Relaxed structures: Pm-3m LuPd(100) on I41/amd TiO2(112)

5 cells of LuPd(100) on 2 of TiO2(112), with [02-1] along [3-1-1]; the film is strained by +1.7% and −0.3% in the plane and −0.6% along its normal. The learned potential PET-MAD placed the film on the substrate, for up to three pairs of terminations. DFT then relaxed up to 6 Å on each side of the interface, with the rest of the substrate held and the rest of the film rigid, and the same atoms of each slab alone.

The strained slab of Pm-3m LuPd(100) alone (20 Lu and 20 Pd atoms), relaxed in r2SCAN+rVV10:
40
Lattice="5.3533 5.4594 0 -5.3533 5.4594 0 0 0 25.6" pbc="T T F"
Lu 1.109 2.341 7.105
Lu -2.102 3.432 7.105
Lu 2.179 5.616 7.103
Lu -1.033 6.709 7.103
Lu 0.04 9.984 7.102
Pd -1.033 1.246 8.563
Pd 3.251 3.434 8.564
Pd 0.038 4.527 8.566
Pd -3.174 5.616 8.566
Pd 1.108 7.8 8.566
Lu 1.108 2.342 10.394
Lu -2.104 3.433 10.394
Lu 2.179 5.617 10.394
Lu -1.034 6.709 10.394
Lu 0.037 9.985 10.394
Pd -1.034 1.249 12.038
Pd 3.249 3.433 12.038
Pd 0.037 4.525 12.038
Pd -3.175 5.617 12.038
Pd 1.107 7.8 12.038
Lu 1.107 2.341 13.726
Lu -2.104 3.433 13.726
Lu 2.178 5.617 13.726
Lu -1.034 6.708 13.726
Lu 0.037 9.984 13.726
Pd -1.036 1.248 15.393
Pd 3.246 3.432 15.393
Pd 0.034 4.523 15.393
Pd -3.178 5.615 15.393
Pd 1.105 7.799 15.393
Lu 1.104 2.335 17.145
Lu -2.108 3.427 17.145
Lu 2.174 5.61 17.145
Lu -1.038 6.702 17.145
Lu 0.033 9.978 17.145
Pd -1.04 1.243 18.548
Pd 3.243 3.427 18.548
Pd 0.031 4.519 18.548
Pd -3.181 5.611 18.548
Pd 1.101 7.794 18.548
